Relaxed point defects in SbZn2Cu3O6 (C2/m)

Each is one defect in a periodic cell, named by the atoms that it adds and removes. Nearby atoms may have rearranged, and its site needn't be the most stable one. Unless it was free, the lattice is the bulk crystal's, which may come from another functional.

Zn in place of one Sb atom (Cu24O48Sb7Zn17, charge -3), relaxed in r2SCAN:
96
Lattice="10.7299 0 -0.0355 5.3649 9.3032 -0.0178 -3.6128 0 11.5488" pbc="T T T"
Zn 5.363 3.101 -0.018
Zn 10.729 6.2 -0.036
Sb 10.725 9.301 -0.037
O 4.522 1.481 1.021
O 9.824 1.571 1.046
O 7.189 3.179 1.012
O 4.387 4.642 1.023
O 9.753 4.657 1.005
O 7.218 6.094 1.047
O 12.554 6.122 0.996
O 9.886 7.819 1.005
O 12.395 9.301 1.03
O 1.853 3.206 1.064
O 4.459 7.728 1.065
O 7.181 9.302 1.055
Cu 9.776 1.509 2.834
Cu 7.158 3.206 2.845
Cu 9.823 4.626 2.836
Cu 12.526 6.095 2.829
Cu 9.806 7.872 2.837
Cu 7.237 9.302 2.842
Cu 7.13 -0.001 2.868
Cu 4.444 1.428 2.853
Cu 1.785 3.221 2.885
Cu 4.457 4.675 2.855
Cu 7.152 6.079 2.868
Cu 4.411 7.791 2.853
O 4.405 1.476 4.708
O 9.77 1.474 4.696
O 1.727 3.174 4.731
O 7.086 3.179 4.698
O 9.901 4.645 4.689
O 4.536 4.656 4.708
O 7.093 6.127 4.713
O 12.451 6.122 4.681
O 4.405 7.826 4.714
O 9.768 7.826 4.692
O 7.223 9.302 4.703
O 12.575 9.302 4.694
Zn 8.924 3.093 5.737
Sb 6.242 4.651 5.747
Zn 8.923 6.199 5.738
Zn 6.239 7.756 5.736
Zn 11.607 7.757 5.737
Sb 3.558 0.001 5.755
Zn 0.875 1.545 5.754
Zn 6.242 1.545 5.755
Zn 3.558 3.101 5.756
Sb 0.875 4.65 5.764
Zn 3.559 6.209 5.756
Sb 3.558 9.301 5.755
O -0.094 -0.001 6.797
O 5.258 -0.001 6.788
O 2.711 1.476 6.802
O 8.075 1.475 6.776
O 0.03 3.179 6.812
O 5.389 3.174 6.779
O 7.946 4.644 6.784
O 2.58 4.656 6.802
O 5.395 6.122 6.794
O 10.755 6.128 6.761
O 2.711 7.826 6.795
O 8.076 7.826 6.783
Cu -0.012 -0.001 8.641
Cu 5.245 -0.001 8.649
Cu 8.065 1.51 8.638
Cu 5.33 3.22 8.625
Cu 8.022 4.625 8.637
Cu 5.321 6.095 8.647
Cu 10.696 6.078 8.607
Cu 8.034 7.873 8.638
Cu 2.672 1.426 8.657
Cu -0.044 3.206 8.664
Cu 2.657 4.678 8.655
Cu 2.701 7.79 8.657
O 8.019 1.573 10.425
O 5.261 3.207 10.447
O 10.626 6.094 10.429
O 2.654 7.727 10.445
O 10.663 9.301 10.418
O 0.082 -0.001 10.461
O 2.593 1.479 10.49
O -0.075 3.179 10.498
O 2.724 4.642 10.487
O 8.089 4.659 10.468
O 5.29 6.122 10.48
O 7.957 7.82 10.471
Zn -1.035 1.489 11.537
Zn 4.534 1.487 11.52
Zn 7.115 2.983 11.511
Sb 4.431 4.652 11.521
Sb 9.795 4.65 11.502
Zn 1.75 6.318 11.53
Zn 4.331 7.811 11.52
Zn 9.899 7.812 11.503
Zn 1.751 9.302 11.53

Zn in place of one Sb atom (Cu24O48Sb7Zn17, charge -2, atomic moments summing to 1 μB), relaxed in r2SCAN:
96
Lattice="10.7299 0 -0.0355 5.3649 9.3032 -0.0178 -3.6128 0 11.5488" pbc="T T T"
Zn 2.586 1.489 -0.009
Zn 5.363 3.101 -0.019
Zn 10.729 6.201 -0.036
Zn 5.362 6.315 -0.018
Zn 7.952 7.812 -0.025
Zn 5.364 9.302 -0.019
O 4.52 1.48 1.02
O 9.829 1.56 1.044
O 7.192 3.178 1.014
O 4.389 4.645 1.024
O 9.754 4.653 1.005
O 7.217 6.097 1.046
O 12.556 6.122 0.998
O 9.883 7.819 1.004
O 12.396 9.302 1.032
O 1.852 3.204 1.063
O 4.461 7.737 1.064
O 7.171 9.302 1.054
Cu 9.773 1.504 2.827
Cu 7.161 3.208 2.846
Cu 9.821 4.624 2.836
Cu 12.527 6.094 2.83
Cu 4.402 7.796 2.847
Cu 9.803 7.876 2.836
Cu 1.88 0.001 2.856
Cu 4.441 1.425 2.852
Cu 1.789 3.225 2.884
Cu 4.457 4.676 2.855
Cu 7.154 6.077 2.866
Cu 12.488 9.301 2.852
O 1.858 -0.001 4.716
O 4.405 1.476 4.706
O 9.768 1.472 4.688
O 1.727 3.176 4.729
O 7.088 3.178 4.697
O 9.901 4.644 4.686
O 4.537 4.656 4.706
O 7.091 6.126 4.71
O 12.452 6.123 4.681
O 4.403 7.827 4.707
O 9.767 7.826 4.69
O 12.577 9.302 4.695
Zn 8.924 3.095 5.737
Sb 6.242 4.651 5.747
Zn 8.923 6.2 5.738
Zn 6.241 7.756 5.737
Zn 11.604 7.757 5.737
Sb 3.559 0.002 5.755
Zn 0.877 1.546 5.755
Zn 6.239 1.544 5.754
Zn 3.558 3.099 5.756
Sb 0.875 4.65 5.764
Zn 3.558 6.206 5.756
Sb 3.557 9.301 5.755
O -0.096 -0.001 6.795
O 2.712 1.476 6.804
O 8.078 1.473 6.783
O 0.029 3.177 6.812
O 5.391 3.176 6.782
O 7.945 4.644 6.787
O 2.58 4.656 6.805
O 5.393 6.123 6.795
O 10.755 6.125 6.763
O 2.712 7.828 6.804
O 8.077 7.827 6.784
O 10.623 9.302 6.776
Cu -0.007 0.001 8.638
Cu 8.074 1.505 8.644
Cu 5.328 3.224 8.626
Cu 8.023 4.623 8.638
Cu 5.319 6.094 8.646
Cu 10.691 6.074 8.607
Cu 8.037 7.876 8.638
Cu 10.602 9.3 8.636
Cu 2.675 1.424 8.657
Cu -0.047 3.207 8.663
Cu 2.658 4.678 8.656
Cu 2.705 7.796 8.665
O 8.016 1.564 10.428
O 5.262 3.204 10.448
O 10.628 6.096 10.429
O 2.65 7.74 10.448
O 5.445 9.302 10.44
O 10.673 9.301 10.42
O 2.595 1.48 10.49
O -0.077 3.178 10.496
O 2.724 4.647 10.486
O 8.087 4.656 10.468
O 5.287 6.123 10.478
O 7.959 7.82 10.47
Zn 4.526 1.488 11.517
Zn 7.117 2.987 11.511
Sb 4.432 4.652 11.52
Sb 9.796 4.65 11.502
Zn 9.891 7.811 11.501
Sb 7.113 9.3 11.511

Sb in place of one O atom (Cu24O47Sb9Zn16, charge +1, atomic moments summing to 1.6 μB), loosely relaxed in r2SCAN:
96
Lattice="10.7299 0 -0.0355 5.3649 9.3032 -0.0178 -3.6128 0 11.5488" pbc="T T T"
Zn 5.37 3.11 -0.018
Sb 10.708 9.282 -0.014
Sb 5.388 9.285 0.071
O 7.221 6.103 0.935
O 12.554 6.111 0.948
O 4.468 1.472 0.997
O 9.759 1.545 0.957
O 1.871 3.186 0.951
O 7.19 3.171 0.98
O 9.752 4.625 0.963
O 4.384 4.656 0.977
O 4.41 7.723 0.999
O 9.869 7.776 0.971
O 12.415 9.284 0.995
Sb 7.116 9.029 2.406
Cu 4.321 1.387 2.842
Cu 9.491 1.529 2.775
Cu 7.206 3.185 2.813
Cu 1.953 3.365 2.778
Cu 9.823 4.596 2.799
Cu 4.444 4.668 2.813
Cu 12.541 6.092 2.784
Cu 7.159 6.196 2.794
Cu 4.541 7.798 2.841
Cu 9.756 7.847 2.823
Cu 12.504 9.299 2.818
Cu 0.903 1.507 3.897
O 9.691 1.456 4.641
O 7.107 3.149 4.644
O 1.804 3.206 4.629
O 4.563 4.65 4.645
O 9.931 4.601 4.635
O 12.483 6.126 4.619
O 12.568 9.276 4.65
O 4.393 1.43 4.692
O 7.125 6.116 4.652
O 4.436 7.826 4.697
O 9.77 7.817 4.675
O 1.833 0.025 4.952
Zn 6.256 1.536 5.71
Zn 3.61 3.095 5.695
Zn 8.93 3.072 5.705
Sb 0.91 4.645 5.683
Sb 6.273 4.635 5.676
Zn 3.582 6.186 5.72
Zn 8.949 6.173 5.696
Zn 11.617 7.722 5.692
Sb 14.265 9.268 5.692
Zn 6.272 7.714 5.765
Sb 8.972 9.272 5.785
Zn 0.963 1.461 6.537
O 5.428 3.167 6.725
O 2.597 4.62 6.742
O 7.975 4.624 6.724
O 5.421 6.099 6.733
O 10.781 6.087 6.707
O 8.09 1.447 6.77
O 0.056 3.17 6.764
O 2.707 7.791 6.772
O 8.139 7.776 6.817
O 10.689 9.277 6.774
O 2.88 1.513 6.894
O 5.199 9.222 6.853
Cu 10.722 6.087 8.544
Cu 8.024 1.41 8.622
Cu 5.353 3.205 8.565
Cu -0.002 3.3 8.603
Cu 2.66 4.633 8.587
Cu 8.022 4.636 8.566
Cu 5.382 6.031 8.566
Cu 2.642 7.843 8.621
Cu 8.048 7.815 8.64
Cu 10.816 9.268 8.619
Cu 2.795 1.469 8.717
Cu 5.198 9.199 8.689
O -0.037 3.215 10.425
O 5.273 3.157 10.398
O 2.733 4.636 10.426
O 8.097 4.64 10.403
O 5.325 6.06 10.398
O 10.643 6.131 10.377
O 2.575 1.46 10.519
O 8.011 1.464 10.473
O 2.635 7.811 10.464
O 7.945 7.835 10.462
O 5.348 9.282 10.516
O 10.847 9.276 10.456
Zn 4.465 7.632 11.326
Zn 4.43 1.519 11.437
Zn -0.895 1.634 11.377
Sb 9.808 4.676 11.428
Zn 9.792 7.754 11.447
Zn 7.111 3.083 11.46
Sb 4.44 4.611 11.463
Zn 1.749 6.197 11.463
Zn 7.126 6.169 11.48

Sb in place of one O atom (Cu24O47Sb9Zn16, charge +3), loosely relaxed in r2SCAN:
96
Lattice="10.7299 0 -0.0355 5.3649 9.3032 -0.0178 -3.6128 0 11.5488" pbc="T T T"
Sb 5.329 0.067 0.097
O 7.162 3.237 0.935
O 4.41 4.558 0.944
O 1.7 0.051 0.996
O 9.874 1.489 0.983
O 1.852 3.135 0.952
O 9.76 4.67 0.975
O 12.585 6.102 0.962
O 7.203 6.157 0.993
O 4.535 7.813 1.014
O 9.823 7.764 1.028
O 12.543 9.283 0.972
Sb 4.032 1.628 2.634
Cu 1.775 0.036 2.836
Cu 9.806 1.422 2.813
Cu 1.75 3.193 2.806
Cu 7.209 3.363 2.756
Cu 4.473 4.432 2.781
Cu 9.809 4.656 2.805
Cu 7.202 6.124 2.826
Cu 12.521 6.074 2.789
Cu 4.455 7.858 2.836
Cu 9.698 7.86 2.838
Cu 12.739 9.131 2.762
Cu 6.181 1.519 4.041
O 9.746 1.442 4.646
O 7.133 3.218 4.595
O 4.539 4.567 4.623
O 9.884 4.65 4.635
O 12.444 6.106 4.617
O 12.615 9.208 4.602
O 4.314 1.436 4.714
O 1.707 3.156 4.657
O 7.098 6.135 4.659
O 4.406 7.791 4.666
O 9.733 7.835 4.673
O 7.195 9.285 4.664
Zn 0.85 1.541 5.739
Zn 8.924 3.089 5.66
Sb 6.237 4.646 5.668
Sb 11.587 4.639 5.67
Zn 3.54 6.183 5.692
Zn 6.21 7.717 5.742
Zn 11.598 7.714 5.659
Sb 3.567 9.265 5.718
Zn 3.512 3.093 5.786
Zn 8.913 6.166 5.752
Sb 8.862 9.243 5.769
O 0.015 3.161 6.743
O 7.912 4.597 6.737
O 2.572 4.652 6.728
O 5.356 6.083 6.723
O 10.75 6.108 6.728
O 2.701 1.448 6.799
O 8.142 1.47 6.765
O 5.341 3.216 6.778
O 2.682 7.829 6.764
O 8.024 7.79 6.805
O 10.579 9.18 6.803
O 5.259 9.281 6.763
Zn 6.219 1.517 6.936
Cu -0.028 0.013 8.631
Cu 2.606 1.422 8.644
Cu 8.158 1.428 8.609
Cu -0.052 3.172 8.576
Cu 5.285 3.36 8.623
Cu 7.991 4.629 8.58
Cu 2.673 4.776 8.557
Cu 5.335 6.101 8.573
Cu 10.743 6.09 8.575
Cu 2.623 7.85 8.608
Cu 10.621 9.099 8.649
Cu 7.907 7.912 8.657
O 7.872 1.492 10.409
O -0.078 3.153 10.422
O 5.264 3.21 10.442
O 8.093 4.653 10.417
O 2.764 4.777 10.39
O 10.663 6.118 10.42
O 5.301 6.157 10.415
O 0.009 0.053 10.476
O 2.579 1.533 10.481
O 2.595 7.867 10.451
O 7.888 7.917 10.5
O 10.75 9.289 10.451
Zn 1.818 3.218 11.213
Zn -1.042 1.557 11.251
Sb 9.796 4.646 11.439
Zn 9.765 7.743 11.433
Zn 4.437 7.774 11.449
Sb 7.085 0.002 11.491
Zn 4.424 1.575 11.474
Zn 7.08 3.124 11.47
Sb 4.452 4.709 11.473
Zn 1.758 6.236 11.504
Zn 7.122 6.241 11.464

Sb in place of one O atom (Cu24O47Sb9Zn16, charge -1), loosely relaxed in r2SCAN:
96
Lattice="10.7299 0 -0.0355 5.3649 9.3032 -0.0178 -3.6128 0 11.5488" pbc="T T T"
Sb 10.782 9.266 -0.036
Zn 2.701 1.528 0.065
Sb 5.381 9.276 0.118
O 9.716 1.566 0.918
O 7.223 6.061 0.942
O 4.669 1.485 1.014
O 1.838 3.204 1.019
O 7.213 3.166 0.981
O 4.408 4.633 0.997
O 9.769 4.612 0.967
O 12.576 6.087 0.97
O 4.393 7.69 1.003
O 10.014 7.745 0.975
O 12.483 9.264 0.979
Sb 7.377 9.125 2.07
Cu 9.262 1.725 2.73
Cu 7.17 3.232 2.816
Cu 9.842 4.585 2.809
Cu 4.484 4.704 2.831
Cu 12.561 6.082 2.807
Cu 7.16 6.209 2.8
Cu 9.907 7.836 2.827
Cu 12.54 9.295 2.816
Cu 4.567 1.406 2.862
Cu 1.775 3.161 2.873
Cu 4.404 7.746 2.858
Cu 0.589 1.012 3.607
O 9.678 1.494 4.624
O 12.491 6.129 4.648
O 4.447 1.46 4.706
O 1.765 3.149 4.738
O 7.117 3.19 4.657
O 9.946 4.626 4.654
O 4.575 4.685 4.67
O 7.135 6.154 4.661
O 4.43 7.846 4.721
O 9.808 7.838 4.676
O 12.593 9.298 4.664
O 1.84 0.062 4.989
Sb 8.922 0.004 5.734
Zn 6.269 1.564 5.727
Zn 3.621 3.119 5.688
Zn 8.952 3.105 5.735
Sb 0.924 4.648 5.724
Sb 6.292 4.68 5.691
Zn 3.593 6.22 5.749
Zn 8.971 6.199 5.678
Zn 11.635 7.742 5.707
Zn 6.29 7.765 5.753
Sb 8.985 9.298 5.779
Zn 1.008 1.556 6.171
O 5.443 3.21 6.729
O 7.989 4.653 6.742
O 10.798 6.106 6.731
O 8.083 1.485 6.782
O 0.055 3.187 6.817
O 2.623 4.666 6.768
O 5.446 6.147 6.756
O 2.72 7.83 6.8
O 8.19 7.77 6.805
O 10.708 9.294 6.776
O -0.142 0.03 6.857
O 2.906 1.549 6.873
Cu 8.039 1.423 8.641
Cu 5.359 3.256 8.559
Cu 2.687 4.645 8.603
Cu 8.057 4.646 8.584
Cu 10.713 6.042 8.568
Cu 5.393 6.068 8.594
Cu 8.12 7.8 8.621
Cu 2.651 7.856 8.649
Cu 10.832 9.251 8.615
Cu -0.071 -0.001 8.691
Cu 2.817 1.47 8.679
Cu -0.031 3.206 8.665
O 5.291 3.181 10.382
O 2.746 4.611 10.431
O 8.118 4.622 10.418
O 5.327 6.087 10.427
O 10.662 6.063 10.396
O 8.013 7.806 10.438
O 10.866 9.244 10.447
O 2.64 1.444 10.477
O 8.008 1.444 10.479
O -0.068 3.122 10.499
O 2.634 7.801 10.482
O 5.449 9.275 10.496
Zn 4.445 1.517 11.39
Zn 4.474 7.679 11.403
Zn 1.779 3.09 11.516
Zn 7.135 3.053 11.458
Sb -0.912 4.626 11.51
Sb 4.456 4.61 11.471
Zn 1.769 6.187 11.486
Zn 7.157 6.152 11.484
Zn 9.815 7.71 11.454

Sb in place of one O atom (Cu24O47Sb9Zn16, charge +2, atomic moments summing to 0.8 μB), loosely relaxed in r2SCAN:
96
Lattice="10.7299 0 -0.0355 5.3649 9.3032 -0.0178 -3.6128 0 11.5488" pbc="T T T"
Sb 5.321 0.067 0.113
O 1.846 3.141 0.95
O 7.168 3.242 0.935
O 4.411 4.58 0.928
O 1.681 0.034 0.983
O 9.868 1.486 0.98
O 9.759 4.669 0.974
O 12.585 6.099 0.958
O 7.2 6.156 0.987
O 9.826 7.744 1.024
O 4.525 7.805 1.004
O 12.549 9.271 0.963
Sb 4.132 1.638 2.587
Cu 1.817 0.041 2.835
Cu 9.801 1.419 2.813
Cu 1.777 3.185 2.807
Cu 7.216 3.376 2.763
Cu 4.478 4.465 2.779
Cu 9.801 4.662 2.807
Cu 7.2 6.129 2.824
Cu 12.526 6.071 2.788
Cu 9.698 7.846 2.841
Cu 4.457 7.852 2.833
Cu 12.736 9.116 2.76
Cu 6.201 1.528 4.031
O 9.742 1.444 4.65
O 7.137 3.232 4.612
O 4.545 4.59 4.632
O 9.882 4.652 4.64
O 12.443 6.105 4.618
O 12.614 9.2 4.607
O 4.311 1.44 4.74
O 1.706 3.154 4.658
O 7.101 6.142 4.661
O 4.408 7.792 4.667
O 9.73 7.833 4.68
O 7.182 9.28 4.678
Zn 0.85 1.538 5.734
Zn 8.92 3.093 5.662
Sb 11.589 4.634 5.665
Sb 6.237 4.66 5.673
Zn 3.544 6.18 5.683
Zn 6.213 7.727 5.734
Zn 11.593 7.717 5.653
Sb 3.564 9.26 5.712
Zn 3.521 3.089 5.762
Zn 8.912 6.18 5.75
Sb 8.855 9.255 5.76
O 0.012 3.161 6.745
O 2.573 4.645 6.725
O 7.916 4.611 6.744
O 5.361 6.097 6.729
O 10.754 6.106 6.725
O 2.69 1.454 6.811
O 8.136 1.467 6.763
O 5.343 3.226 6.782
O 2.682 7.823 6.762
O 8.029 7.796 6.81
O 10.575 9.177 6.805
O 5.249 9.285 6.768
Zn 6.211 1.518 6.896
Cu -0.044 0.007 8.635
Cu 8.148 1.429 8.608
Cu -0.05 3.162 8.582
Cu 5.287 3.354 8.625
Cu 7.992 4.634 8.583
Cu 2.67 4.76 8.554
Cu 5.328 6.107 8.575
Cu 10.736 6.087 8.569
Cu 2.625 7.842 8.604
Cu 10.623 9.11 8.647
Cu 2.599 1.434 8.653
Cu 7.912 7.918 8.658
O 7.872 1.489 10.408
O -0.083 3.141 10.429
O 5.269 3.208 10.443
O 8.09 4.652 10.417
O 2.763 4.765 10.387
O 10.651 6.117 10.408
O 5.296 6.154 10.414
O 2.586 7.856 10.442
O 10.749 9.292 10.447
O 0.003 0.048 10.478
O 2.577 1.534 10.488
O 7.882 7.917 10.499
Zn 1.814 3.213 11.238
Zn -1.049 1.544 11.291
Sb 9.797 4.643 11.438
Zn 9.764 7.74 11.433
Zn 4.419 1.573 11.487
Zn 7.082 3.118 11.478
Sb 4.45 4.706 11.474
Zn 1.754 6.232 11.497
Zn 7.122 6.239 11.465
Zn 4.432 7.773 11.458
Sb 12.446 9.298 11.473

Sb in place of one Cu atom (Cu23O48Sb9Zn16, charge +2), loosely relaxed in r2SCAN:
96
Lattice="10.7299 0 -0.0355 5.3649 9.3032 -0.0178 -3.6128 0 11.5488" pbc="T T T"
Sb 2.678 4.649 0.002
Zn 13.395 7.744 -0.036
Sb 5.363 9.263 -0.006
O 7.058 0.006 1.019
O 4.508 1.464 1.036
O 9.85 1.463 1.039
O 1.788 3.165 1.03
O 7.213 3.159 1.03
O 4.38 4.626 1.044
O 9.743 4.65 1.015
O 7.193 6.114 1.019
O 12.548 6.112 1.015
O 4.504 7.811 1.039
O 9.874 7.811 1.01
O 7.058 9.298 1.036
Cu 12.491 6.106 2.849
Cu 9.827 7.813 2.849
Cu 12.467 9.293 2.834
Cu 4.47 1.422 2.868
Sb 9.807 2.379 2.85
Cu 1.717 3.172 2.867
Cu 7.181 3.154 2.869
Cu 4.469 4.635 2.868
Cu 9.836 5.075 2.852
Cu 7.157 6.109 2.855
Cu 4.467 7.761 2.87
Cu 7.194 9.262 2.865
O 4.419 1.461 4.701
O 9.81 1.456 4.657
O 1.706 3.16 4.704
O 7.134 3.161 4.709
O 4.546 4.624 4.692
O 9.909 4.649 4.69
O 7.106 6.108 4.689
O 12.46 6.111 4.684
O 4.42 7.806 4.701
O 9.785 7.807 4.689
O 7.235 9.299 4.698
O 12.6 9.302 4.664
Sb 6.246 4.646 5.738
Zn 6.261 7.741 5.742
Zn 11.609 7.741 5.744
Sb 3.564 9.262 5.744
Sb 8.939 9.289 5.739
Zn 0.914 1.529 5.838
Zn 6.246 1.533 5.753
Zn 3.58 3.084 5.761
Sb 0.884 4.65 5.78
Zn 3.566 6.182 5.764
Zn 8.931 6.207 5.777
Zn 8.908 3.102 5.945
O 8.093 1.435 6.78
O 2.736 1.472 6.798
O 0.035 3.164 6.82
O 5.42 3.164 6.779
O 2.594 4.619 6.794
O 7.944 4.666 6.794
O 5.398 6.115 6.776
O 10.771 6.114 6.794
O 2.713 7.808 6.797
O 8.083 7.825 6.785
O 5.266 9.297 6.777
O 10.643 9.291 6.777
Cu 2.654 1.439 8.639
Cu 8.026 1.362 8.626
Cu 5.323 3.214 8.618
Cu 2.658 4.617 8.642
Cu 8.02 4.71 8.627
Cu 5.334 6.071 8.617
Cu 10.706 6.077 8.636
Cu 2.653 7.847 8.642
Cu 8.024 7.864 8.626
Cu 5.328 9.3 8.627
Cu 10.716 9.293 8.622
Cu -0.019 3.208 8.67
O 7.952 1.436 10.471
O 2.574 1.474 10.479
O -0.111 3.165 10.51
O 5.275 3.168 10.468
O 2.718 4.623 10.49
O 8.096 4.668 10.46
O 5.271 6.114 10.459
O 10.643 6.118 10.477
O 2.597 7.809 10.488
O 7.962 7.829 10.467
O 5.401 9.293 10.473
O 10.778 9.297 10.472
Zn 7.133 3.101 11.314
Zn 4.399 1.53 11.432
Zn -0.934 1.534 11.538
Zn 1.732 3.086 11.52
Sb 4.426 4.652 11.511
Zn 1.744 6.184 11.523
Zn 7.11 6.209 11.472
Zn 4.434 7.741 11.503
Sb 7.105 9.294 11.51

Sb in place of one Cu atom (Cu23O48Sb9Zn16, charge +1, atomic moments summing to 0.8 μB), loosely relaxed in r2SCAN:
96
Lattice="10.7299 0 -0.0355 5.3649 9.3032 -0.0178 -3.6128 0 11.5488" pbc="T T T"
Zn 2.677 1.54 -0.004
Sb 2.679 4.648 0.001
Zn 13.393 7.742 -0.038
Sb 10.716 9.291 -0.033
O 4.506 1.461 1.033
O 9.829 1.452 0.97
O 1.803 3.168 1.01
O 7.179 3.174 0.992
O 4.381 4.64 1.04
O 9.742 4.652 1.005
O 7.194 6.119 1.021
O 12.547 6.115 1.009
O 4.503 7.814 1.035
O 9.872 7.807 1.011
O 7.047 9.298 1.03
O 12.422 9.301 1
Cu 12.487 6.1 2.844
Cu 9.828 7.802 2.85
Cu 12.484 9.299 2.836
Cu 4.467 1.429 2.868
Sb 9.824 2.305 2.851
Cu 1.69 3.137 2.876
Cu 7.223 3.131 2.863
Cu 4.466 4.642 2.868
Cu 9.83 5.004 2.852
Cu 7.161 6.104 2.858
Cu 4.465 7.775 2.869
Cu 7.169 9.288 2.864
O 9.828 1.449 4.729
O 4.42 1.46 4.702
O 1.743 3.173 4.746
O 7.12 3.168 4.729
O 4.544 4.639 4.696
O 9.911 4.65 4.699
O 7.106 6.115 4.693
O 12.459 6.116 4.68
O 4.42 7.812 4.703
O 9.785 7.806 4.689
O 7.233 9.298 4.7
O 12.608 9.299 4.671
Zn 6.247 1.54 5.744
Sb 6.244 4.648 5.737
Zn 6.261 7.742 5.742
Zn 11.615 7.742 5.729
Sb 8.94 9.289 5.732
Zn 0.912 1.535 5.836
Zn 3.575 3.093 5.758
Sb 0.891 4.652 5.781
Zn 3.569 6.188 5.756
Zn 8.934 6.202 5.769
Sb 3.569 9.267 5.76
Zn 8.905 3.102 5.929
O 8.082 1.435 6.79
O 2.737 1.463 6.803
O 0.033 3.176 6.83
O 5.403 3.17 6.782
O 2.598 4.649 6.805
O 7.944 4.672 6.797
O 5.402 6.119 6.78
O 10.774 6.121 6.789
O 2.714 7.806 6.799
O 8.089 7.824 6.784
O 5.271 9.277 6.801
O 10.645 9.289 6.765
Cu 2.655 1.42 8.641
Cu 8.024 1.367 8.625
Cu 5.319 3.22 8.615
Cu 2.658 4.658 8.643
Cu 8.02 4.71 8.626
Cu 5.334 6.082 8.621
Cu 10.707 6.084 8.631
Cu 2.655 7.837 8.642
Cu 8.022 7.859 8.625
Cu 5.331 9.281 8.643
Cu 10.71 9.275 8.606
Cu -0.012 3.216 8.672
O 10.77 9.277 10.449
O 7.961 1.436 10.46
O 2.575 1.464 10.479
O -0.092 3.17 10.506
O 5.277 3.178 10.458
O 2.714 4.65 10.481
O 8.097 4.671 10.455
O 5.267 6.122 10.462
O 10.639 6.119 10.471
O 2.597 7.806 10.486
O 7.954 7.825 10.466
O 5.397 9.291 10.484
Zn 7.136 3.101 11.325
Zn 4.4 1.535 11.446
Zn 1.738 3.094 11.525
Sb 4.42 4.653 11.508
Zn 1.741 6.188 11.53
Zn 7.107 6.203 11.479
Zn 4.428 7.743 11.519
Sb 1.743 9.267 11.526
